Relaxed crystal structures

FeH3 (Pm-3m), relaxed in r2SCAN:
{"group": "Pm-3m", "cell": {"a": 2.666}, "sites": [["Fe", "1a", 0, 0, 0], ["H", "3c", 0, 0.5, 0.5]]}

KFeH3 (P4/mmm), relaxed in r2SCAN:
{"group": "P4/mmm", "cell": {"a": 3.883, "c": 3.672}, "sites": [["K", "1a", 0, 0, 0], ["Fe", "1d", 0.5, 0.5, 0.5], ["H", "1c", 0.5, 0.5, 0], ["H", "2e", 0, 0.5, 0.5]]}

FePt3H (Pm-3m), relaxed in r2SCAN:
{"group": "Pm-3m", "cell": {"a": 3.961}, "sites": [["Fe", "1a", 0, 0, 0], ["Pt", "3c", 0, 0.5, 0.5], ["H", "1b", 0.5, 0.5, 0.5]]}

FePd3H4 (Pm-3m), relaxed in r2SCAN:
{"group": "Pm-3m", "cell": {"a": 4.073}, "sites": [["Fe", "1a", 0, 0, 0], ["Pd", "3c", 0, 0.5, 0.5], ["H", "1b", 0.5, 0.5, 0.5], ["H", "3d", 0.5, 0, 0]]}

CuAu3 (Pm-3m), no spin, relaxed in r2SCAN:
{"group": "Pm-3m", "cell": {"a": 4.01}, "sites": [["Cu", "1a", 0, 0, 0], ["Au", "3c", 0, 0.5, 0.5]]}

FeRu (Pm-3m), relaxed in r2SCAN:
{"group": "Pm-3m", "cell": {"a": 2.961}, "sites": [["Fe", "1a", 0, 0, 0], ["Ru", "1b", 0.5, 0.5, 0.5]]}
